Relaxed structures from a DFT study of interstitial Mg at the threading edge (a-type) dislocation in GaN (P63mc)

They can include metastable forms and reference structures, such as a clean host or a free molecule. Learned potentials proposed many of the starting structures, and made any amorphous part.

The defect in the dipole's cell (Ga340MgN340, charge -1, net moment 1 μB), relaxed in r2SCAN:
681
Lattice="27.1075 0 -0.0001 1.6682 27.6389 -0.0003 0 0 10.3674" pbc="T T T"
Ga 19.435 0.158 0.002
Ga 16.048 0.324 0.006
Ga 12.648 0.541 0.003
Ga 9.265 0.706 0.001
Ga 17.815 2.937 0
Ga 14.46 3.097 0
Ga 11.051 3.313 -0.001
Ga 7.595 3.47 0
Ga 18.041 8.442 0.001
Ga 21.16 8.38 -0.001
Ga 14.958 8.578 0
Ga 19.645 11.196 0.002
Ga 16.615 11.334 0.002
Ga 21.187 13.947 -0.001
Ga 18.183 14.091 0.002
Ga 15.196 14.288 0.001
Ga 12.218 14.505 -0.001
Ga 16.768 17.047 0.005
Ga 13.77 17.24 0.004
Ga 10.725 17.369 0
Ga 21.31 19.646 0.035
Ga 18.414 19.788 0
Ga 15.397 19.975 0.007
Ga 12.318 20.107 0.004
Ga 14.051 22.804 0.002
Ga 10.833 22.897 -0.001
Ga 22.777 24.986 0.004
Ga 19.296 25.165 0.005
Ga 15.887 25.419 0.005
Ga 12.546 25.579 0.001
Ga 20.574 22.281 0.056
N 24.143 19.481 1.847
N 25.008 22.573 1.839
N 21.159 8.384 1.949
N 24.291 8.406 1.946
N 27.404 8.522 1.943
N 14.951 8.594 1.948
N 3.339 8.736 1.935
N 11.938 8.806 1.936
N 6.168 9.144 1.89
N 9.122 9.192 1.885
N 19.648 11.206 1.943
N 22.706 11.169 1.938
N 25.759 11.253 1.934
N 16.621 11.351 1.945
N 1.661 11.452 1.932
N 13.63 11.551 1.941
N 4.594 11.767 1.919
N 10.697 11.826 1.922
N 7.64 11.919 1.916
N 21.189 13.955 1.933
N 24.213 13.974 1.923
N 18.19 14.105 1.941
N 27.212 14.168 1.923
N 15.208 14.31 1.943
N 3.071 14.446 1.925
N 12.233 14.527 1.936
N 6.106 14.62 1.927
N 9.187 14.642 1.93
N 22.701 16.681 1.903
N 19.741 16.832 1.926
N 25.675 16.845 1.906
N 1.544 17.144 1.921
N 16.775 17.068 1.947
N 4.572 17.338 1.928
N 13.779 17.26 1.944
N 7.65 17.409 1.934
N 10.732 17.381 1.94
N 18.403 19.806 1.941
N 27.047 19.804 1.887
N 15.388 19.992 1.949
N 2.986 20.054 1.924
N 6.085 20.149 1.935
N 12.316 20.115 1.947
N 9.205 20.171 1.943
N 17.235 22.653 1.945
N 4.427 22.839 1.937
N 28.388 22.758 1.882
N 7.627 22.905 1.946
N 2.609 25.456 1.948
N 19.43 0.142 1.973
N 22.785 0.142 1.965
N 16.041 0.305 1.971
N 26.212 0.328 1.957
N 2.522 0.526 1.958
N 12.645 0.516 1.968
N 5.911 0.687 1.966
N 9.264 0.69 1.97
N 17.813 2.921 1.965
N 21.121 2.865 1.962
N 24.438 2.91 1.96
N 0.715 3.062 1.96
N 14.456 3.075 1.966
N 4.137 3.262 1.965
N 11.05 3.283 1.969
N 7.596 3.463 1.98
N 19.515 5.626 1.958
N 22.762 5.613 1.956
N 16.256 5.718 1.961
N 26.035 5.681 1.956
N 2.259 5.839 1.96
N 12.944 5.886 1.964
N 5.681 6.11 1.972
N 9.53 6.164 1.972
N 18.038 8.45 1.95
N 21.323 19.59 2.004
N 20.521 22.393 2.041
N 14.036 22.803 1.955
N 10.832 22.893 1.952
N 22.755 24.981 1.981
N 19.273 25.171 1.974
N 26.294 25.23 1.955
N 15.875 25.4 1.967
N 5.942 25.58 1.953
N 9.244 25.628 1.959
N 12.542 25.565 1.963
Mg 26.822 21.723 2.537
Ga 19.457 1.997 2.594
Ga 22.783 1.996 2.589
Ga 16.102 2.145 2.596
Ga 26.161 2.156 2.589
Ga 2.465 2.352 2.593
Ga 12.71 2.353 2.597
Ga 5.894 2.538 2.597
Ga 9.294 2.545 2.599
Ga 21.135 4.709 2.591
Ga 17.865 4.765 2.593
Ga 24.411 4.752 2.589
Ga 0.628 4.891 2.59
Ga 14.559 4.911 2.593
Ga 4.023 5.089 2.597
Ga 11.173 5.118 2.597
Ga 7.584 5.321 2.635
Ga 19.579 7.468 2.594
Ga 22.733 7.454 2.592
Ga 25.887 7.519 2.591
Ga 16.443 7.557 2.595
Ga 1.903 7.659 2.592
Ga 13.351 7.707 2.595
Ga 4.936 7.87 2.594
Ga 10.349 7.916 2.592
Ga 21.169 10.22 2.593
Ga 24.258 10.242 2.59
Ga 18.093 10.289 2.596
Ga 15.058 10.437 2.594
Ga 27.325 10.359 2.588
Ga 3.232 10.573 2.585
Ga 12.066 10.644 2.589
Ga 6.152 10.937 2.586
Ga 9.148 10.975 2.586
Ga 19.652 13.035 2.594
Ga 22.709 12.993 2.588
Ga 25.764 13.082 2.582
Ga 16.64 13.191 2.594
Ga 1.665 13.29 2.58
Ga 13.654 13.394 2.591
Ga 4.629 13.579 2.585
Ga 10.681 13.634 2.591
Ga 7.65 13.716 2.587
Ga 21.186 15.764 2.592
Ga 24.235 15.784 2.577
Ga 18.193 15.935 2.595
Ga 27.243 15.998 2.57
Ga 15.219 16.153 2.595
Ga 3.101 16.275 2.579
Ga 6.123 16.438 2.585
Ga 12.224 16.352 2.593
Ga 9.183 16.459 2.59
Ga 22.723 18.448 2.577
Ga 19.767 18.632 2.596
Ga 25.714 18.655 2.554
Ga 16.834 18.908 2.6
Ga 1.503 18.996 2.559
Ga 13.817 19.094 2.596
Ga 4.551 19.17 2.577
Ga 7.646 19.236 2.586
Ga 10.745 19.209 2.592
Ga 24.116 21.181 2.587
Ga 18.707 21.618 2.598
Ga 15.584 21.818 2.595
Ga 2.836 21.893 2.559
Ga 12.407 21.946 2.591
Ga 6.033 21.98 2.579
Ga 9.222 22.002 2.587
Ga 20.931 24.217 2.613
Ga 24.611 24.291 2.577
Ga 17.504 24.462 2.602
Ga 28.078 24.506 2.562
Ga 14.165 24.632 2.594
Ga 4.3 24.664 2.573
Ga 7.6 24.739 2.584
Ga 10.876 24.728 2.59
Ga 22.771 26.866 2.59
Ga 19.364 27.011 2.595
Ga 26.215 27.052 2.583
Ga 15.962 27.23 2.597
Ga 2.526 27.264 2.586
Ga 5.911 27.415 2.587
Ga 12.587 27.405 2.594
Ga 9.253 27.471 2.591
Ga 7.658 8.434 2.716
Ga 21.405 21.116 3.226
N 23.67 21.281 4.369
N 24.411 4.77 4.548
N 0.624 4.916 4.548
N 19.581 7.466 4.542
N 22.732 7.454 4.54
N 25.881 7.519 4.536
N 16.453 7.55 4.54
N 1.888 7.653 4.53
N 13.373 7.693 4.534
N 4.907 7.847 4.522
N 10.388 7.888 4.52
N 7.664 8.144 4.51
N 21.168 10.209 4.535
N 24.261 10.232 4.531
N 18.088 10.272 4.537
N 27.332 10.345 4.528
N 15.052 10.415 4.536
N 3.243 10.555 4.524
N 12.059 10.623 4.528
N 6.169 10.893 4.504
N 9.137 10.934 4.502
N 19.641 13.013 4.532
N 22.711 12.979 4.526
N 25.776 13.066 4.52
N 16.623 13.162 4.535
N 1.682 13.271 4.521
N 13.636 13.368 4.534
N 4.646 13.555 4.516
N 10.667 13.609 4.522
N 7.653 13.693 4.515
N 21.173 15.743 4.522
N 24.236 15.777 4.508
N 18.17 15.9 4.532
N 27.246 15.987 4.509
N 15.2 16.125 4.537
N 3.109 16.258 4.518
N 12.209 16.331 4.532
N 6.13 16.421 4.521
N 9.178 16.443 4.527
N 22.672 18.448 4.485
N 19.724 18.594 4.516
N 25.648 18.678 4.488
N 16.813 18.88 4.539
N 1.494 18.983 4.509
N 13.805 19.076 4.54
N 4.551 19.156 4.522
N 7.644 19.227 4.531
N 10.739 19.198 4.536
N 18.706 21.602 4.548
N 2.812 21.882 4.526
N 12.403 21.946 4.547
N 6.022 21.983 4.536
N 9.217 22.004 4.542
N 24.606 24.315 4.548
N 28.051 24.537 4.535
N 4.298 24.684 4.539
N 7.6 24.754 4.546
N 26.21 27.093 4.549
N 2.522 27.292 4.549
N 19.456 2.018 4.559
N 22.786 2.023 4.555
N 16.101 2.171 4.558
N 26.163 2.19 4.55
N 2.464 2.384 4.555
N 12.71 2.383 4.561
N 5.896 2.562 4.566
N 9.293 2.567 4.568
N 21.136 4.723 4.55
N 17.867 4.779 4.552
N 14.565 4.929 4.553
N 4.019 5.117 4.559
N 11.179 5.143 4.561
N 7.591 5.331 4.593
N 26.702 21.701 4.594
N 15.579 21.815 4.552
N 20.954 24.2 4.575
N 17.509 24.477 4.568
N 14.166 24.649 4.558
N 10.876 24.742 4.552
N 22.772 26.886 4.566
N 19.366 27.034 4.564
N 15.962 27.261 4.561
N 5.913 27.441 4.553
N 12.586 27.43 4.56
N 9.254 27.492 4.557
Ga 24.069 19.555 5.125
Ga 27.004 19.879 5.15
Ga 24.982 22.476 5.134
Ga 19.433 0.16 5.186
Ga 22.79 0.165 5.18
Ga 16.045 0.33 5.191
Ga 26.209 0.352 5.178
Ga 2.514 0.546 5.18
Ga 12.646 0.543 5.188
Ga 5.907 0.704 5.182
Ga 9.264 0.707 5.185
Ga 17.814 2.938 5.184
Ga 21.123 2.88 5.182
Ga 24.442 2.931 5.179
Ga 0.712 3.089 5.179
Ga 14.458 3.099 5.184
Ga 4.133 3.291 5.181
Ga 11.05 3.314 5.183
Ga 7.595 3.47 5.184
Ga 19.518 5.632 5.181
Ga 22.762 5.621 5.18
Ga 16.262 5.724 5.18
Ga 26.031 5.693 5.177
Ga 2.251 5.853 5.173
Ga 12.952 5.894 5.174
Ga 5.68 6.134 5.17
Ga 9.524 6.194 5.168
Ga 18.04 8.44 5.185
Ga 21.16 8.38 5.183
Ga 24.291 8.403 5.181
Ga 27.401 8.514 5.179
Ga 14.957 8.577 5.184
Ga 3.332 8.72 5.179
Ga 11.948 8.784 5.181
Ga 6.202 9.09 5.161
Ga 9.097 9.138 5.157
Ga 19.645 11.193 5.186
Ga 22.709 11.161 5.182
Ga 25.767 11.245 5.178
Ga 16.613 11.33 5.186
Ga 1.67 11.44 5.175
Ga 13.622 11.528 5.182
Ga 4.614 11.744 5.172
Ga 10.68 11.799 5.176
Ga 7.641 11.896 5.173
Ga 21.185 13.94 5.185
Ga 24.222 13.972 5.177
Ga 18.176 14.079 5.188
Ga 27.223 14.165 5.17
Ga 15.194 14.286 5.185
Ga 3.084 14.435 5.172
Ga 12.216 14.505 5.183
Ga 6.112 14.607 5.175
Ga 9.18 14.628 5.179
Ga 22.696 16.682 5.187
Ga 19.72 16.802 5.204
Ga 25.677 16.872 5.158
Ga 16.761 17.042 5.189
Ga 1.537 17.154 5.161
Ga 13.766 17.24 5.188
Ga 4.57 17.329 5.172
Ga 7.645 17.401 5.178
Ga 10.723 17.369 5.184
Ga 18.388 19.779 5.204
Ga 2.957 20.046 5.159
Ga 15.383 19.977 5.194
Ga 6.071 20.146 5.175
Ga 12.311 20.107 5.188
Ga 9.198 20.167 5.182
Ga 17.239 22.647 5.216
Ga 28.235 22.692 5.163
Ga 4.379 22.841 5.166
Ga 14.036 22.807 5.191
Ga 7.61 22.911 5.178
Ga 10.827 22.898 5.184
Ga 22.769 24.994 5.193
Ga 19.287 25.186 5.216
Ga 26.287 25.247 5.164
Ga 2.581 25.449 5.169
Ga 15.881 25.422 5.193
Ga 5.931 25.593 5.176
Ga 9.24 25.642 5.182
Ga 12.542 25.581 5.186
Ga 21.251 19.489 5.251
Ga 20.451 22.356 5.257
N 24.103 19.545 7.043
N 26.207 0.318 7.141
N 2.515 0.515 7.142
N 5.908 0.684 7.15
N 17.814 2.921 7.15
N 21.122 2.865 7.146
N 24.439 2.907 7.144
N 0.713 3.058 7.143
N 14.455 3.078 7.15
N 4.134 3.258 7.149
N 19.516 5.626 7.142
N 22.763 5.613 7.14
N 16.256 5.718 7.145
N 26.035 5.681 7.14
N 2.258 5.838 7.144
N 12.944 5.886 7.148
N 18.038 8.45 7.134
N 21.16 8.385 7.133
N 24.291 8.407 7.13
N 27.404 8.523 7.127
N 14.95 8.594 7.132
N 3.338 8.737 7.119
N 11.937 8.807 7.12
N 6.166 9.145 7.074
N 9.121 9.193 7.069
N 19.648 11.207 7.127
N 22.707 11.172 7.123
N 16.62 11.349 7.129
N 25.759 11.255 7.118
N 1.659 11.457 7.116
N 13.629 11.551 7.124
N 4.592 11.77 7.103
N 10.696 11.826 7.106
N 7.639 11.92 7.099
N 21.188 13.956 7.116
N 24.215 13.982 7.109
N 18.187 14.102 7.127
N 27.207 14.18 7.108
N 15.206 14.31 7.127
N 3.065 14.454 7.109
N 12.231 14.526 7.12
N 6.104 14.621 7.11
N 9.185 14.643 7.114
N 22.706 16.687 7.104
N 19.728 16.833 7.132
N 25.671 16.879 7.089
N 16.768 17.068 7.129
N 1.529 17.164 7.101
N 4.565 17.34 7.111
N 13.775 17.259 7.128
N 7.646 17.41 7.119
N 10.729 17.381 7.124
N 21.298 19.56 7.093
N 18.395 19.811 7.135
N 27.025 19.866 7.098
N 15.384 19.989 7.134
N 2.97 20.051 7.101
N 6.076 20.15 7.119
N 12.313 20.115 7.132
N 9.201 20.171 7.127
N 20.459 22.441 7.109
N 24.959 22.477 7.098
N 28.264 22.696 7.123
N 4.391 22.834 7.119
N 14.041 22.799 7.144
N 7.615 22.904 7.131
N 10.829 22.892 7.138
N 26.283 25.213 7.129
N 2.589 25.425 7.129
N 5.935 25.574 7.137
N 9.241 25.626 7.143
N 12.542 25.563 7.148
N 19.433 0.143 7.155
N 22.784 0.138 7.15
N 16.039 0.314 7.155
N 12.645 0.515 7.152
N 9.263 0.688 7.154
N 11.049 3.283 7.153
N 7.595 3.462 7.164
N 5.679 6.109 7.156
N 9.53 6.163 7.156
N 17.261 22.629 7.162
N 22.764 24.965 7.167
N 19.269 25.195 7.176
N 15.877 25.397 7.152
Ga 22.659 18.496 7.745
Ga 25.658 18.696 7.733
Ga 26.73 21.683 7.736
Ga 2.813 21.875 7.75
Ga 19.46 1.996 7.776
Ga 22.783 1.993 7.773
Ga 16.1 2.149 7.78
Ga 26.16 2.15 7.773
Ga 2.461 2.345 7.776
Ga 12.71 2.352 7.781
Ga 5.892 2.535 7.781
Ga 9.293 2.544 7.782
Ga 21.136 4.709 7.775
Ga 24.411 4.75 7.773
Ga 17.866 4.765 7.777
Ga 0.627 4.889 7.774
Ga 14.558 4.912 7.777
Ga 4.021 5.086 7.781
Ga 11.173 5.118 7.781
Ga 7.583 5.32 7.819
Ga 19.579 7.468 7.778
Ga 22.733 7.454 7.776
Ga 25.887 7.519 7.774
Ga 16.444 7.557 7.779
Ga 1.903 7.659 7.775
Ga 13.35 7.707 7.779
Ga 4.935 7.87 7.777
Ga 10.348 7.916 7.776
Ga 21.169 10.221 7.777
Ga 24.258 10.244 7.773
Ga 18.093 10.289 7.779
Ga 15.058 10.437 7.778
Ga 27.324 10.361 7.771
Ga 3.23 10.575 7.769
Ga 12.065 10.644 7.773
Ga 6.15 10.938 7.77
Ga 9.147 10.975 7.77
Ga 19.652 13.037 7.778
Ga 22.71 12.999 7.771
Ga 25.764 13.086 7.766
Ga 16.639 13.19 7.779
Ga 1.661 13.296 7.763
Ga 13.652 13.394 7.775
Ga 4.625 13.583 7.768
Ga 10.68 13.634 7.774
Ga 7.648 13.717 7.771
Ga 21.183 15.772 7.771
Ga 24.236 15.798 7.762
Ga 18.189 15.938 7.781
Ga 27.231 16.014 7.754
Ga 15.217 16.154 7.778
Ga 3.09 16.284 7.761
Ga 6.119 16.44 7.768
Ga 12.221 16.352 7.777
Ga 9.18 16.46 7.773
Ga 19.81 18.688 7.777
Ga 16.843 18.913 7.78
Ga 1.495 19.002 7.751
Ga 13.817 19.094 7.779
Ga 4.542 19.171 7.761
Ga 7.641 19.238 7.769
Ga 10.743 19.21 7.775
Ga 23.754 21.211 7.843
Ga 18.868 21.615 7.763
Ga 15.609 21.814 7.777
Ga 12.411 21.946 7.775
Ga 6.016 21.98 7.762
Ga 9.217 22.002 7.77
Ga 20.932 24.13 7.782
Ga 24.607 24.281 7.755
Ga 17.517 24.448 7.775
Ga 28.05 24.507 7.757
Ga 14.169 24.629 7.776
Ga 4.293 24.659 7.761
Ga 7.596 24.737 7.768
Ga 10.875 24.727 7.773
Ga 22.767 26.852 7.773
Ga 19.365 27.017 7.783
Ga 26.207 27.043 7.766
Ga 2.518 27.247 7.768
Ga 15.965 27.227 7.78
Ga 5.909 27.411 7.771
Ga 12.588 27.404 7.777
Ga 9.252 27.469 7.775
Ga 7.657 8.435 7.899
N 19.456 2.016 9.743
N 22.785 2.021 9.738
N 16.103 2.168 9.743
N 26.164 2.19 9.733
N 2.464 2.384 9.738
N 12.711 2.382 9.745
N 5.896 2.561 9.749
N 21.136 4.723 9.734
N 17.868 4.778 9.736
N 24.41 4.77 9.732
N 0.624 4.916 9.732
N 14.566 4.928 9.737
N 4.019 5.117 9.742
N 11.18 5.142 9.744
N 19.581 7.466 9.725
N 22.732 7.455 9.723
N 25.881 7.519 9.719
N 16.453 7.551 9.724
N 1.888 7.653 9.714
N 13.374 7.693 9.718
N 4.907 7.847 9.705
N 10.388 7.888 9.704
N 7.665 8.144 9.694
N 21.168 10.21 9.719
N 24.261 10.233 9.715
N 18.089 10.274 9.721
N 27.331 10.345 9.712
N 15.054 10.417 9.72
N 3.243 10.554 9.707
N 12.06 10.623 9.712
N 6.169 10.893 9.687
N 9.137 10.934 9.686
N 19.644 13.018 9.716
N 22.711 12.982 9.709
N 25.774 13.069 9.704
N 16.628 13.169 9.72
N 1.683 13.27 9.703
N 13.639 13.369 9.717
N 4.647 13.555 9.699
N 10.668 13.61 9.705
N 7.654 13.693 9.698
N 21.179 15.747 9.702
N 24.236 15.786 9.693
N 18.184 15.919 9.719
N 27.249 15.986 9.692
N 15.206 16.128 9.721
N 3.112 16.257 9.699
N 12.212 16.331 9.716
N 6.131 16.42 9.705
N 9.18 16.443 9.71
N 22.658 18.488 9.683
N 19.796 18.654 9.726
N 25.659 18.672 9.655
N 16.835 18.885 9.724
N 1.509 18.977 9.687
N 13.815 19.077 9.725
N 4.555 19.155 9.705
N 7.647 19.227 9.714
N 10.744 19.198 9.72
N 23.614 21.293 9.687
N 18.805 21.609 9.746
N 26.718 21.692 9.696
N 15.607 21.81 9.737
N 2.825 21.873 9.697
N 12.414 21.945 9.731
N 6.025 21.983 9.716
N 9.222 22.004 9.725
N 24.612 24.331 9.715
N 17.517 24.477 9.746
N 28.047 24.546 9.714
N 14.172 24.646 9.741
N 4.297 24.683 9.724
N 10.878 24.741 9.735
N 7.601 24.754 9.73
N 22.769 26.879 9.749
N 26.211 27.093 9.731
N 2.522 27.291 9.729
N 15.965 27.257 9.745
N 5.913 27.441 9.736
N 12.588 27.428 9.743
N 9.255 27.491 9.74
N 9.293 2.566 9.752
N 7.592 5.331 9.776
N 20.971 24.131 9.782
N 19.375 27.024 9.753
Ga 6.202 9.09 10.345
Ga 9.098 9.138 10.341
Ga 22.694 16.705 10.348
Ga 25.682 16.87 10.342
Ga 24.097 19.551 10.299
Ga 27.019 19.85 10.346
Ga 24.966 22.492 10.295
Ga 28.266 22.704 10.342
Ga 22.79 0.163 10.361
Ga 26.21 0.353 10.361
Ga 2.514 0.546 10.363
Ga 5.908 0.703 10.366
Ga 21.123 2.879 10.365
Ga 24.441 2.93 10.362
Ga 0.712 3.089 10.363
Ga 4.133 3.291 10.364
Ga 19.518 5.633 10.365
Ga 22.762 5.621 10.363
Ga 16.262 5.724 10.364
Ga 26.031 5.693 10.36
Ga 2.251 5.853 10.357
Ga 12.953 5.894 10.358
Ga 5.681 6.134 10.354
Ga 9.525 6.194 10.352
Ga 24.291 8.404 10.364
Ga 27.401 8.514 10.363
Ga 3.332 8.72 10.363
Ga 11.949 8.784 10.364
Ga 22.71 11.164 10.365
Ga 25.766 11.246 10.361
Ga 1.67 11.439 10.358
Ga 13.623 11.529 10.366
Ga 4.615 11.743 10.356
Ga 10.68 11.799 10.36
Ga 7.642 11.896 10.356
Ga 24.221 13.978 10.358
Ga 27.225 14.164 10.353
Ga 3.086 14.434 10.355
Ga 6.113 14.606 10.359
Ga 9.181 14.628 10.362
Ga 19.744 16.834 10.36
Ga 1.543 17.149 10.35
Ga 4.572 17.328 10.356
Ga 7.647 17.401 10.362
Ga 2.965 20.044 10.351
Ga 6.074 20.147 10.358
Ga 9.202 20.167 10.365
Ga 17.278 22.645 10.357
Ga 4.385 22.839 10.355
Ga 7.614 22.91 10.361
Ga 26.287 25.251 10.359
Ga 2.582 25.452 10.36
Ga 5.932 25.593 10.36
Ga 9.242 25.641 10.365
